Relaxed structures from a DFT study of interstitial Li at the inversion domain boundary of the type IDB* on (10-10) in ZnO (P63mc)

They can include metastable forms and reference structures, such as a clean host or a free molecule. Learned potentials proposed many of the starting structures, and made any amorphous part.

A guest at one site (LiO144Zn144, charge +1), relaxed in r2SCAN:
289
Lattice="9.7068 0 0 0 10.4233 0 0 0 33.7427" pbc="T T T"
Li 3.235 1.454 0.863
O 3.236 3.191 0.87
O 6.502 3.17 0.852
O 9.677 3.17 0.852
Zn 3.236 5.19 0.873
Zn 6.508 5.155 0.853
Zn 9.671 5.155 0.853
O 3.236 8.011 0.873
O 0.02 8.403 0.882
O 6.452 8.403 0.882
Zn 3.237 9.851 0.878
Zn 0.033 10.388 0.887
Zn 6.439 10.388 0.888
O 1.747 0.589 1.729
O 4.725 0.589 1.729
O 8.09 0.56 1.801
Zn 8.089 2.532 1.828
O 1.59 5.68 1.832
O 4.882 5.679 1.832
O 8.089 5.808 1.811
Zn 8.09 7.792 1.805
Zn 1.52 2.679 1.875
Zn 4.952 2.679 1.875
Zn 1.536 7.637 1.859
Zn 4.936 7.636 1.859
Zn 1.63 10.398 3.645
Zn 4.842 10.398 3.645
O 1.614 3.181 3.722
O 4.857 3.181 3.722
O 8.089 3.199 3.672
Zn 1.616 5.165 3.745
Zn 4.856 5.164 3.745
Zn 8.089 5.185 3.691
O 1.619 8.411 3.651
O 4.854 8.411 3.651
O 8.089 8.401 3.672
Zn 8.089 10.373 3.689
O 0.014 0.588 4.578
O 3.236 0.577 4.597
O 6.458 0.588 4.578
Zn 6.494 2.56 4.647
Zn 9.684 2.56 4.647
O 3.236 5.818 4.62
O 6.477 5.815 4.62
O 9.702 5.815 4.62
Zn 0.001 7.791 4.621
Zn 3.236 7.797 4.612
Zn 6.471 7.791 4.621
Zn 3.236 2.542 4.651
O 3.236 3.228 6.482
O 6.475 3.227 6.482
O 9.704 3.226 6.482
Zn 3.236 5.209 6.521
Zn 6.476 5.209 6.517
Zn 9.703 5.209 6.517
O 0.002 8.439 6.47
O 3.236 8.432 6.467
O 6.47 8.439 6.47
Zn 0.006 10.418 6.492
Zn 3.236 10.411 6.502
Zn 6.466 10.418 6.492
O 1.619 0.605 7.391
O 4.853 0.605 7.391
O 8.089 0.602 7.381
Zn 1.617 2.635 7.408
Zn 4.854 2.635 7.408
Zn 8.089 2.633 7.414
O 1.616 5.814 7.405
O 4.856 5.814 7.405
O 8.089 5.82 7.408
Zn 1.618 7.843 7.401
Zn 4.854 7.843 7.401
Zn 8.089 7.849 7.401
Zn 1.618 0.641 9.377
Zn 4.853 0.641 9.377
Zn 8.089 0.635 9.37
O 1.617 2.669 9.36
O 4.854 2.669 9.36
O 8.089 2.663 9.363
Zn 1.617 5.857 9.387
Zn 4.854 5.857 9.387
Zn 8.089 5.862 9.389
O 1.618 7.884 9.355
O 4.853 7.884 9.355
O 8.089 7.888 9.355
O -0.001 0.04 10.274
O 3.236 0.04 10.275
O 6.472 0.04 10.274
Zn 0 3.271 10.283
Zn 3.236 3.272 10.281
Zn 6.472 3.271 10.282
O -0.001 5.251 10.282
O 3.236 5.251 10.281
O 6.472 5.251 10.282
Zn 0.001 8.484 10.28
Zn 3.236 8.484 10.28
Zn 6.47 8.484 10.28
O 0 2.645 12.147
O 3.235 2.645 12.146
O 6.471 2.645 12.147
O 0 7.857 12.144
O 3.235 7.857 12.144
O 6.471 7.857 12.144
Zn -0.001 0.671 12.158
Zn 3.235 0.671 12.159
Zn 6.472 0.671 12.158
Zn 0 5.882 12.164
Zn 3.235 5.883 12.163
Zn 6.471 5.882 12.164
O 1.617 0.036 13.074
O 4.854 0.036 13.074
O 8.089 0.036 13.075
Zn 1.618 3.269 13.085
Zn 4.853 3.269 13.085
Zn 8.089 3.269 13.085
O 1.618 5.247 13.078
O 4.853 5.247 13.078
O 8.089 5.247 13.078
Zn 1.618 8.481 13.084
Zn 4.853 8.481 13.084
Zn 8.089 8.481 13.084
O 1.618 2.638 14.946
O 4.853 2.638 14.946
O 8.089 2.638 14.946
O 1.618 7.85 14.946
O 4.853 7.85 14.946
O 8.089 7.85 14.946
Zn 1.617 0.661 14.95
Zn 4.853 0.661 14.95
Zn 8.089 0.66 14.95
Zn 1.618 5.873 14.952
Zn 4.853 5.873 14.952
Zn 8.089 5.873 14.953
O 0 0.032 15.878
O 3.235 0.032 15.878
O 6.471 0.032 15.878
Zn 0 3.265 15.881
Zn 3.235 3.265 15.881
Zn 6.471 3.265 15.881
O 0 5.243 15.878
O 3.235 5.243 15.878
O 6.471 5.243 15.878
Zn 0 8.477 15.882
Zn 3.235 8.477 15.882
Zn 6.471 8.477 15.882
Zn 0 0.659 17.747
Zn 3.235 0.659 17.747
Zn 6.471 0.659 17.747
O 0 2.637 17.747
O 3.235 2.637 17.747
O 6.471 2.637 17.747
Zn 0 5.871 17.747
Zn 3.235 5.872 17.747
Zn 6.471 5.871 17.747
O 0 7.849 17.748
O 3.235 7.85 17.748
O 6.471 7.849 17.748
O 1.618 0.033 18.681
O 4.853 0.033 18.681
O 8.089 0.033 18.681
Zn 1.618 3.267 18.676
Zn 4.853 3.267 18.676
Zn 8.089 3.267 18.676
O 1.618 5.244 18.679
O 4.853 5.244 18.679
O 8.089 5.245 18.679
Zn 1.618 8.479 18.677
Zn 4.853 8.479 18.677
Zn 8.089 8.479 18.677
Zn 1.618 0.663 20.547
Zn 4.854 0.663 20.547
Zn 8.089 0.664 20.546
O 1.618 2.642 20.547
O 4.853 2.642 20.547
O 8.089 2.642 20.547
Zn 1.618 5.876 20.543
Zn 4.853 5.876 20.543
Zn 8.089 5.876 20.544
O 1.618 7.854 20.55
O 4.853 7.854 20.55
O 8.089 7.854 20.55
O 0 0.04 21.484
O 3.236 0.04 21.484
O 6.471 0.04 21.484
Zn 0 3.277 21.464
Zn 3.236 3.277 21.465
Zn 6.471 3.277 21.464
O 0 5.252 21.479
O 3.236 5.252 21.479
O 6.471 5.252 21.479
Zn 0 8.489 21.468
Zn 3.236 8.489 21.468
Zn 6.471 8.489 21.468
O 0.001 2.645 23.342
O 3.236 2.645 23.343
O 6.47 2.645 23.342
Zn 0.001 5.881 23.346
Zn 3.236 5.88 23.346
Zn 6.471 5.881 23.346
O 0 7.86 23.348
O 3.236 7.859 23.348
O 6.472 7.86 23.348
Zn 0 0.665 23.353
Zn 3.236 0.666 23.352
Zn 6.472 0.665 23.353
Zn 1.618 3.251 24.24
Zn 4.853 3.251 24.24
Zn 8.089 3.251 24.236
Zn 1.618 8.463 24.249
Zn 4.853 8.463 24.249
Zn 8.089 8.465 24.249
O 1.618 0.067 24.276
O 4.853 0.067 24.276
O 8.089 0.069 24.28
O 1.618 5.277 24.265
O 4.853 5.277 24.265
O 8.089 5.278 24.262
Zn 1.618 0.026 26.233
Zn 4.854 0.026 26.233
Zn 8.089 0.026 26.239
O 1.618 3.208 26.22
O 4.854 3.208 26.22
O 8.089 3.209 26.214
Zn 1.618 5.239 26.221
Zn 4.854 5.239 26.221
Zn 8.089 5.24 26.217
O 1.619 8.421 26.229
O 4.853 8.421 26.229
O 8.089 8.422 26.229
Zn 3.236 2.602 27.111
Zn 6.474 2.598 27.105
Zn 9.704 2.598 27.105
O -0.001 5.835 27.143
O 3.236 5.829 27.149
O 6.473 5.835 27.143
Zn 0 7.816 27.122
Zn 3.236 7.809 27.12
Zn 6.472 7.816 27.122
O 0.003 0.618 27.168
O 3.236 0.621 27.164
O 6.469 0.618 27.168
O 3.236 3.208 29.014
O 6.477 3.21 29.001
O 9.702 3.21 29.001
Zn 3.236 5.186 29.002
Zn 6.475 5.185 28.992
Zn 9.704 5.185 28.992
O 3.236 8.415 29.018
O 6.474 8.423 29.02
O 9.705 8.423 29.02
Zn 0.003 10.396 29.024
Zn 3.236 10.386 29.011
Zn 6.469 10.396 29.024
Zn 1.608 2.559 29.888
Zn 4.865 2.559 29.888
Zn 8.089 2.577 29.919
O 1.614 5.816 29.938
O 4.858 5.816 29.938
O 8.089 5.809 29.941
Zn 1.613 7.796 29.928
Zn 4.859 7.796 29.928
Zn 8.09 7.787 29.932
O 1.629 0.586 29.982
O 4.843 0.586 29.982
O 8.089 0.599 29.963
O 1.582 3.176 31.783
O 4.89 3.176 31.783
O 8.089 3.199 31.804
Zn 1.577 5.158 31.774
Zn 4.895 5.158 31.774
Zn 8.089 5.177 31.792
O 1.636 8.406 31.828
O 4.836 8.406 31.828
O 8.089 8.397 31.822
Zn 1.646 10.391 31.842
Zn 4.826 10.391 31.842
Zn 8.09 10.372 31.813
Zn 3.236 2.677 32.61
Zn 3.236 7.637 32.644
Zn 6.493 2.534 32.722
Zn 9.686 2.534 32.722
O 3.236 5.68 32.713
O 6.475 5.802 32.748
O 9.704 5.802 32.748
Zn 0.004 7.785 32.742
Zn 6.468 7.785 32.742
O 0.005 0.566 32.76
O 6.467 0.566 32.76
O 3.236 0.587 32.904

A guest at one site (LiO144Zn144, charge +1), relaxed in r2SCAN:
289
Lattice="9.7068 0 0 0 10.4233 0 0 0 33.7427" pbc="T T T"
O 0.002 3.232 0.881
O 3.235 3.225 0.88
O 6.48 3.228 0.879
Zn 0 5.21 0.855
Zn 3.245 5.203 0.852
Zn 6.458 5.205 0.854
O -0.001 8.441 0.874
O 3.24 8.44 0.87
O 6.465 8.442 0.871
Zn 0.001 10.418 0.864
Zn 3.236 10.418 0.865
Zn 6.473 10.419 0.866
O 1.618 0.621 1.816
O 4.854 0.618 1.816
O 8.092 0.625 1.815
Zn 1.616 2.596 1.796
Zn 4.859 2.594 1.784
Zn 8.096 2.6 1.801
O 1.625 5.834 1.792
O 4.85 5.828 1.824
O 8.081 5.837 1.788
Zn 1.622 7.812 1.78
Zn 4.853 7.807 1.791
Zn 8.083 7.815 1.781
Zn 1.646 5.185 3.629
Zn 8.054 5.195 3.627
Zn 1.619 0.002 3.672
Zn 8.091 0.007 3.671
O 1.616 3.21 3.693
O 4.868 3.225 3.665
O 8.105 3.22 3.698
Zn 4.845 5.204 3.684
O 1.628 8.446 3.664
O 4.848 8.422 3.68
O 8.075 8.45 3.664
Zn 4.856 10.4 3.667
O 0 5.851 4.508
Zn 9.704 7.832 4.536
O 0.003 0.628 4.641
O 3.24 0.601 4.627
O 6.469 0.607 4.62
Zn 0.005 2.606 4.633
Zn 3.261 2.575 4.559
Zn 6.472 2.579 4.583
O 3.218 5.804 4.645
O 6.473 5.821 4.624
Zn 3.231 7.779 4.579
Zn 6.471 7.797 4.587
Zn 9.665 5.315 6.323
O 3.265 3.21 6.445
O 6.484 3.214 6.466
Zn 3.192 5.192 6.523
Zn 6.46 5.194 6.492
O 3.22 8.372 6.476
O 6.466 8.419 6.475
O 9.697 8.373 6.454
Zn 3.269 10.344 6.473
Zn 6.468 10.401 6.484
Zn 9.688 10.35 6.478
O 0.048 3.29 6.568
Zn 1.706 2.427 7.229
O 1.623 0.491 7.405
O 4.852 0.581 7.404
O 8.096 0.582 7.402
Zn 4.873 2.611 7.373
Zn 8.084 2.593 7.357
O 4.835 5.779 7.412
O 8.107 5.769 7.41
Zn 1.6 7.798 7.381
Zn 4.853 7.808 7.381
Zn 8.072 7.812 7.383
O 1.537 5.717 7.5
Li 0.519 4.229 8.376
O 1.537 2.741 9.253
O 4.835 2.679 9.341
O 8.107 2.689 9.343
O 4.851 7.878 9.349
O 1.622 7.967 9.348
Zn 8.072 0.646 9.37
Zn 1.6 0.66 9.372
Zn 4.853 0.65 9.372
Zn 4.872 5.847 9.38
Zn 8.084 5.866 9.396
O 8.096 7.876 9.351
Zn 1.706 6.031 9.524
Zn 3.192 3.267 10.23
O 0.048 5.168 10.185
O 6.466 0.039 10.278
O 3.22 0.086 10.277
O 9.697 0.085 10.299
Zn 6.46 3.265 10.261
O 3.265 5.248 10.308
O 6.484 5.245 10.287
Zn 3.268 8.537 10.28
Zn 6.468 8.481 10.269
Zn 9.688 8.531 10.275
Zn 9.665 3.143 10.43
O 6.473 2.637 12.129
O 3.217 2.654 12.108
Zn 0.005 5.853 12.12
O 0.003 7.831 12.112
O 3.24 7.858 12.126
O 6.469 7.852 12.133
Zn 9.704 0.627 12.217
Zn 3.23 0.68 12.174
Zn 6.47 0.661 12.166
O 0 2.608 12.245
Zn 3.261 5.883 12.194
Zn 6.471 5.879 12.17
O 1.628 0.013 13.089
O 4.848 0.036 13.073
O 8.075 0.008 13.089
Zn 1.646 3.274 13.124
Zn 4.845 3.254 13.069
Zn 8.054 3.264 13.126
O 1.616 5.248 13.06
O 4.868 5.233 13.088
O 8.105 5.238 13.055
Zn 1.619 8.456 13.081
Zn 4.856 8.481 13.086
Zn 8.091 8.452 13.082
O 4.85 2.63 14.929
O 1.617 7.838 14.937
O 4.853 7.841 14.937
O 8.091 7.834 14.938
Zn 1.621 0.646 14.973
Zn 8.083 0.643 14.972
Zn 4.852 0.651 14.962
O 1.625 2.624 14.961
O 8.08 2.622 14.964
Zn 1.615 5.863 14.957
Zn 4.858 5.864 14.969
Zn 8.096 5.858 14.952
O -0.001 0.018 15.879
O 3.239 0.018 15.883
O 6.465 0.016 15.882
Zn 0 3.249 15.898
Zn 3.245 3.255 15.901
Zn 6.458 3.253 15.899
O 0.002 5.226 15.872
O 3.234 5.233 15.873
O 6.479 5.231 15.874
Zn 0.001 8.463 15.889
Zn 3.236 8.464 15.888
Zn 6.472 8.462 15.887
O 0 7.833 17.743
O 3.236 7.835 17.743
O 6.472 7.834 17.742
Zn 0 0.644 17.762
Zn 3.237 0.645 17.764
Zn 6.469 0.644 17.763
O 0 2.622 17.752
O 3.238 2.623 17.752
O 6.467 2.623 17.751
Zn 0 5.855 17.755
Zn 3.235 5.858 17.757
Zn 6.474 5.857 17.757
O 1.618 0.017 18.681
O 4.853 0.016 18.684
O 8.088 0.016 18.68
Zn 1.618 3.251 18.692
Zn 4.853 3.253 18.697
Zn 8.087 3.251 18.69
O 1.618 5.229 18.677
O 4.854 5.231 18.676
O 8.091 5.228 18.677
Zn 1.618 8.462 18.687
Zn 4.854 8.462 18.687
Zn 8.089 8.462 18.687
O 1.618 7.836 20.547
O 4.854 7.837 20.547
O 8.089 7.836 20.547
Zn 1.618 0.646 20.558
Zn 4.853 0.646 20.56
Zn 8.089 0.646 20.558
O 1.618 2.625 20.551
O 4.853 2.625 20.554
O 8.089 2.625 20.55
Zn 1.618 5.858 20.555
Zn 4.854 5.859 20.555
Zn 8.09 5.858 20.555
O 0 0.021 21.48
O 3.235 0.021 21.481
O 6.472 0.021 21.481
Zn 0 3.259 21.481
Zn 3.235 3.259 21.483
Zn 6.472 3.259 21.483
O 0 5.233 21.478
O 3.236 5.234 21.478
O 6.472 5.234 21.478
Zn 0 8.47 21.479
Zn 3.236 8.47 21.479
Zn 6.472 8.47 21.479
O 0 2.627 23.348
O 3.236 2.627 23.349
O 6.472 2.627 23.349
O 0 7.838 23.346
O 3.236 7.839 23.346
O 6.472 7.838 23.346
Zn 0 0.647 23.361
Zn 3.236 0.647 23.362
Zn 6.472 0.647 23.361
Zn 0 5.858 23.359
Zn 3.236 5.859 23.359
Zn 6.471 5.858 23.359
O 1.618 0.046 24.269
O 4.854 0.046 24.269
O 8.089 0.046 24.269
Zn 1.617 3.229 24.261
Zn 4.854 3.228 24.261
Zn 8.09 3.229 24.261
O 1.618 5.257 24.267
O 4.854 5.257 24.267
O 8.089 5.257 24.267
Zn 1.618 8.441 24.259
Zn 4.854 8.441 24.259
Zn 8.089 8.441 24.259
Zn 1.618 0.017 26.237
Zn 4.854 0.017 26.237
Zn 8.09 0.017 26.237
O 1.618 3.201 26.229
O 4.854 3.201 26.229
O 8.09 3.201 26.229
Zn 1.618 5.23 26.235
Zn 4.854 5.23 26.235
Zn 8.09 5.23 26.235
O 1.618 8.412 26.227
O 4.854 8.412 26.227
O 8.09 8.412 26.227
O 0 0.62 27.15
O 3.236 0.62 27.149
O 6.472 0.62 27.149
Zn 0 2.6 27.137
Zn 3.236 2.6 27.136
Zn 6.472 2.6 27.136
O 0 5.832 27.148
O 3.236 5.832 27.146
O 6.472 5.832 27.146
Zn 0 7.812 27.135
Zn 3.236 7.812 27.134
Zn 6.472 7.812 27.134
O 0.001 3.225 29.017
O 3.236 3.225 29.017
O 6.472 3.225 29.017
Zn 0 5.2 29.015
Zn 3.235 5.199 29.012
Zn 6.472 5.199 29.012
O 0 8.437 29.016
O 3.235 8.437 29.014
O 6.472 8.437 29.014
Zn 0 10.412 29.017
Zn 3.236 10.412 29.016
Zn 6.472 10.412 29.016
O 1.618 0.622 29.949
O 4.854 0.622 29.949
O 8.089 0.622 29.949
Zn 1.618 2.6 29.941
Zn 4.854 2.6 29.94
Zn 8.09 2.6 29.94
O 1.618 5.834 29.945
O 4.854 5.833 29.942
O 8.089 5.834 29.946
Zn 1.618 7.812 29.938
Zn 4.854 7.812 29.935
Zn 8.089 7.812 29.938
O 1.618 3.229 31.819
O 4.855 3.227 31.82
O 8.091 3.23 31.818
Zn 1.619 5.207 31.804
Zn 4.854 5.205 31.799
Zn 8.088 5.208 31.805
O 1.618 8.442 31.815
O 4.853 8.442 31.812
O 8.088 8.442 31.816
Zn 1.618 10.419 31.809
Zn 4.854 10.42 31.809
Zn 8.09 10.419 31.809
Zn 0.001 2.603 32.74
Zn 3.235 2.6 32.739
Zn 6.475 2.601 32.739
O 0 5.837 32.744
O 3.239 5.835 32.744
O 6.467 5.836 32.745
Zn 0 7.814 32.734
Zn 3.237 7.813 32.732
Zn 6.469 7.814 32.733
O 0.001 0.625 32.753
O 3.236 0.623 32.753
O 6.472 0.624 32.753

A guest at one site (LiO144Zn144, charge +1), relaxed in r2SCAN:
289
Lattice="9.7068 0 0 0 10.4233 0 0 0 33.7427" pbc="T T T"
O 0 3.211 0.875
O 3.236 3.211 0.875
O 6.472 3.211 0.875
Zn 0 5.188 0.873
Zn 3.236 5.188 0.873
Zn 6.471 5.188 0.874
O 0 8.422 0.875
O 3.236 8.422 0.875
O 6.472 8.422 0.875
Zn 0 10.4 0.873
Zn 3.236 10.4 0.873
Zn 6.471 10.4 0.873
O 1.618 0.604 1.807
O 4.854 0.604 1.806
O 8.089 0.604 1.806
Zn 1.618 2.581 1.803
Zn 4.854 2.582 1.804
Zn 8.089 2.581 1.803
O 1.618 5.815 1.808
O 4.854 5.815 1.808
O 8.089 5.815 1.808
Zn 1.618 7.793 1.803
Zn 4.854 7.793 1.802
Zn 8.089 7.792 1.802
O 1.618 3.206 3.676
O 4.854 3.206 3.677
O 8.09 3.206 3.677
Zn 1.618 5.184 3.671
Zn 4.854 5.184 3.671
Zn 8.09 5.184 3.671
O 1.618 8.418 3.676
O 4.854 8.418 3.676
O 8.09 8.418 3.676
Zn 1.618 10.396 3.67
Zn 4.853 10.396 3.669
Zn 8.09 10.396 3.669
O 0 0.597 4.607
O 3.236 0.597 4.607
O 6.472 0.598 4.604
Zn 0.001 2.571 4.593
Zn 3.236 2.571 4.593
Zn 6.472 2.572 4.594
O 0.001 5.809 4.609
O 3.236 5.809 4.609
O 6.472 5.808 4.609
Zn 0 7.783 4.592
Zn 3.236 7.783 4.592
Zn 6.472 7.782 4.591
O 0.002 3.202 6.474
O 3.234 3.202 6.474
O 6.472 3.202 6.476
Zn 0.001 5.182 6.475
Zn 3.235 5.182 6.475
Zn 6.472 5.182 6.476
O 0 8.413 6.473
O 3.237 8.413 6.473
O 6.472 8.413 6.471
Zn 0 10.393 6.473
Zn 3.237 10.393 6.473
Zn 6.472 10.393 6.468
O 1.618 0.571 7.392
O 4.856 0.574 7.391
O 8.087 0.574 7.391
Zn 1.618 2.598 7.375
Zn 4.852 2.601 7.372
Zn 8.092 2.601 7.372
O 1.618 5.782 7.399
O 4.853 5.78 7.398
O 8.09 5.78 7.398
Zn 1.618 7.809 7.37
Zn 4.855 7.807 7.369
Zn 8.088 7.807 7.369
Zn 1.618 0.603 9.345
Zn 4.862 0.609 9.343
Zn 8.081 0.609 9.343
O 4.857 7.849 9.349
O 8.086 7.849 9.349
O 1.618 2.633 9.358
O 4.848 2.64 9.356
O 8.096 2.639 9.356
Zn 1.618 5.821 9.354
Zn 4.852 5.82 9.354
Zn 8.091 5.82 9.354
O 1.618 7.85 9.352
Zn 6.472 3.25 10.234
Zn 3.24 8.455 10.239
Zn 6.472 8.46 10.244
Zn 9.704 8.455 10.239
O 3.243 0.013 10.262
O 6.472 0.018 10.286
O 9.701 0.013 10.262
Zn 0.006 3.247 10.254
Zn 3.231 3.247 10.254
O 0.002 5.226 10.285
O 3.235 5.226 10.285
O 6.472 5.23 10.282
Zn 3.261 0.68 12.098
Zn 6.472 0.668 12.138
Zn 9.682 0.68 12.098
O 6.472 2.642 12.131
Zn 0.002 5.869 12.138
Zn 3.234 5.869 12.138
Zn 6.472 5.89 12.13
O 3.245 7.844 12.135
O 9.698 7.844 12.135
O 6.472 7.864 12.145
O 0.011 2.651 12.165
O 3.225 2.651 12.165
O 1.618 0.024 12.988
Zn 4.865 3.289 13.038
Zn 8.078 3.289 13.038
Zn 1.618 8.462 13.019
O 4.848 0.054 13.085
O 8.096 0.054 13.086
Zn 1.618 3.269 13.105
O 1.618 5.247 13.103
O 4.857 5.264 13.084
O 8.086 5.264 13.084
Zn 4.853 8.498 13.051
Zn 8.09 8.498 13.051
Zn 1.618 0.592 14.797
Zn 4.848 0.689 14.94
Zn 8.095 0.689 14.94
O 4.871 2.667 14.925
O 8.072 2.667 14.925
Zn 4.87 5.941 14.925
Zn 8.073 5.941 14.925
Zn 1.618 5.951 14.933
O 1.618 7.928 14.933
O 4.85 7.912 14.946
O 8.093 7.912 14.946
O 1.618 2.63 15.036
Zn 3.323 3.395 15.817
Zn 9.62 3.395 15.817
O 0.037 0.117 15.901
O 3.2 0.117 15.901
O 6.472 0.074 15.886
Zn 6.471 3.309 15.865
O 3.24 5.331 15.877
O 6.471 5.282 15.87
O 9.703 5.331 15.877
Zn -0.001 8.536 15.873
Zn 3.237 8.535 15.873
Zn 6.471 8.516 15.882
Li 1.618 1.915 16.806
Zn 6.471 0.701 17.746
O 0.077 2.632 17.696
O 3.159 2.632 17.696
O 6.471 2.675 17.737
O 6.471 7.848 17.737
O 3.239 7.923 17.746
O 9.703 7.923 17.746
Zn 3.347 0.592 17.822
Zn 9.596 0.592 17.822
Zn 3.241 5.945 17.754
Zn 6.471 5.868 17.751
Zn 9.702 5.945 17.754
O 1.618 0.108 18.645
O 4.913 0.025 18.731
O 8.029 0.025 18.731
Zn 4.821 3.274 18.659
Zn 8.122 3.274 18.659
O 4.837 5.25 18.667
O 8.106 5.25 18.667
O 1.618 5.323 18.685
Zn 1.618 8.528 18.692
Zn 4.88 8.462 18.707
Zn 8.063 8.462 18.707
Zn 1.618 3.387 18.792
O 4.842 2.649 20.519
O 8.1 2.649 20.519
O 1.618 7.891 20.542
Zn 1.618 0.676 20.563
Zn 4.866 0.674 20.609
Zn 8.076 0.674 20.609
O 1.617 2.655 20.572
Zn 1.618 5.919 20.588
Zn 4.852 5.865 20.56
Zn 8.09 5.865 20.56
O 4.855 7.844 20.558
O 8.087 7.844 20.558
O 0.005 0.042 21.478
O 3.231 0.042 21.478
O 6.471 0.026 21.513
Zn 3.247 3.28 21.506
Zn 6.471 3.267 21.465
Zn 9.694 3.28 21.506
O 6.471 5.238 21.472
O 0.004 5.252 21.479
O 3.231 5.252 21.479
Zn 3.242 8.49 21.495
Zn 6.471 8.474 21.503
Zn 9.7 8.49 21.495
O 3.238 2.62 23.347
O 6.471 2.623 23.324
O 9.703 2.62 23.347
O 0 7.836 23.344
O 3.235 7.836 23.344
Zn 0.002 0.64 23.382
Zn 3.233 0.64 23.382
Zn 6.471 0.643 23.404
Zn 6.471 5.847 23.371
Zn 3.236 5.856 23.38
Zn 9.705 5.856 23.38
O 6.471 7.827 23.353
O 1.617 0.032 24.274
O 4.848 0.032 24.278
O 8.094 0.032 24.278
Zn 1.617 3.215 24.271
Zn 4.859 3.215 24.269
Zn 8.082 3.215 24.269
O 1.617 5.245 24.269
O 4.854 5.243 24.268
O 8.088 5.243 24.268
Zn 1.617 8.426 24.274
Zn 4.853 8.424 24.276
Zn 8.089 8.424 24.276
O 1.618 3.175 26.226
O 4.855 3.174 26.224
O 8.087 3.174 26.224
O 1.618 8.386 26.229
O 4.853 8.386 26.231
O 8.089 8.386 26.231
Zn 1.618 5.203 26.251
Zn 4.854 5.202 26.25
Zn 8.088 5.202 26.25
Zn 1.618 10.414 26.256
Zn 4.851 10.412 26.259
Zn 8.091 10.412 26.259
Zn 3.236 2.575 27.147
Zn 9.706 2.575 27.147
O -0.001 5.805 27.149
O 3.236 5.805 27.149
O 6.471 5.805 27.15
O 0.001 0.596 27.154
O 3.234 0.596 27.154
O 6.471 0.594 27.152
Zn 6.471 2.574 27.15
Zn 0.001 7.785 27.151
Zn 3.235 7.785 27.151
Zn 6.471 7.784 27.151
O -0.001 3.201 29.014
O 3.236 3.201 29.014
O 6.471 3.201 29.015
Zn 0 5.176 29.03
Zn 3.236 5.176 29.03
Zn 6.471 5.176 29.031
O 0 8.413 29.017
O 3.235 8.413 29.017
O 6.471 8.413 29.017
Zn 0 10.387 29.033
Zn 3.235 10.387 29.033
Zn 6.471 10.387 29.033
O 1.618 0.6 29.949
O 4.853 0.599 29.948
O 8.089 0.599 29.948
O 1.618 5.811 29.947
O 4.853 5.811 29.947
O 8.089 5.811 29.947
Zn 1.618 2.578 29.952
Zn 4.853 2.578 29.953
Zn 8.089 2.578 29.953
Zn 1.618 7.789 29.954
Zn 4.853 7.789 29.954
Zn 8.089 7.789 29.954
O 1.618 3.209 31.815
O 4.853 3.209 31.816
O 8.089 3.209 31.816
Zn 1.618 5.186 31.821
Zn 4.853 5.186 31.821
Zn 8.089 5.186 31.821
O 1.618 8.421 31.817
O 4.853 8.421 31.817
O 8.089 8.421 31.817
Zn 1.618 10.398 31.822
Zn 4.853 10.398 31.822
Zn 8.089 10.398 31.822
O 0 0.605 32.749
O 3.236 0.605 32.749
O 6.471 0.605 32.749
O 0 5.816 32.749
O 3.236 5.816 32.749
O 6.471 5.816 32.749
Zn 0 2.583 32.75
Zn 3.236 2.583 32.75
Zn 6.471 2.583 32.751
Zn 0 7.794 32.751
Zn 3.236 7.794 32.751
Zn 6.471 7.794 32.751
